Relaxed crystal structures

USb (Pm-3m), relaxed in r2SCAN:
{"group": "Pm-3m", "cell": {"a": 3.759}, "sites": [["U", "1a", 0, 0, 0], ["Sb", "1b", 0.5, 0.5, 0.5]]}

LaSb (Pm-3m), no spin, relaxed in r2SCAN:
{"group": "Pm-3m", "cell": {"a": 3.972}, "sites": [["La", "1a", 0, 0, 0], ["Sb", "1b", 0.5, 0.5, 0.5]]}

YSb (Pm-3m), no spin, relaxed in r2SCAN:
{"group": "Pm-3m", "cell": {"a": 3.802}, "sites": [["Y", "1a", 0, 0, 0], ["Sb", "1b", 0.5, 0.5, 0.5]]}

GdAu (Pm-3m), relaxed in r2SCAN:
{"group": "Pm-3m", "cell": {"a": 3.62}, "sites": [["Gd", "1a", 0, 0, 0], ["Au", "1b", 0.5, 0.5, 0.5]]}

GdRh (Pm-3m), relaxed in r2SCAN:
{"group": "Pm-3m", "cell": {"a": 3.447}, "sites": [["Gd", "1a", 0, 0, 0], ["Rh", "1b", 0.5, 0.5, 0.5]]}

GdPd (Pm-3m), relaxed in r2SCAN:
{"group": "Pm-3m", "cell": {"a": 3.527}, "sites": [["Gd", "1a", 0, 0, 0], ["Pd", "1b", 0.5, 0.5, 0.5]]}
